Relaxed crystal structures

Hf2Sb3Te (P21/m), relaxed in r2SCAN+rVV10:
{"group": "P2_1/m", "cell": {"a": 7.618, "b": 3.853, "c": 9.977, "beta": 85.33}, "sites": [["Hf", "2e", 0.2729, 0.25, 0.6806], ["Hf", "2e", 0.7531, 0.25, 0.839], ["Te", "2e", 0.0274, 0.25, 0.3313], ["Sb", "2e", 0.5483, 0.25, 0.1436], ["Sb", "2e", 0.1384, 0.25, 0.9588], ["Sb", "2e", 0.6386, 0.25, 0.5446]]}

PtSbTe (P213), relaxed in optB86b-vdW:
{"group": "P2_13", "cell": {"a": 6.606}, "sites": [["Pt", "4a", 0.0049, 0.0049, 0.0049], ["Sb", "4a", 0.6283, 0.6283, 0.6283], ["Te", "4a", 0.3728, 0.3728, 0.3728]]}

Ac5Sb4Te (Immm), relaxed in r2SCAN+rVV10:
{"group": "Immm", "cell": {"a": 4.778, "b": 6.746, "c": 23.873}, "sites": [["Ac", "2a", 0, 0, 0], ["Ac", "4i", 0, 0, 0.1997], ["Ac", "4i", 0, 0, 0.396], ["Sb", "4j", 0.5, 0, 0.0987], ["Sb", "4j", 0.5, 0, 0.2999], ["Te", "2d", 0.5, 0, 0.5]]}
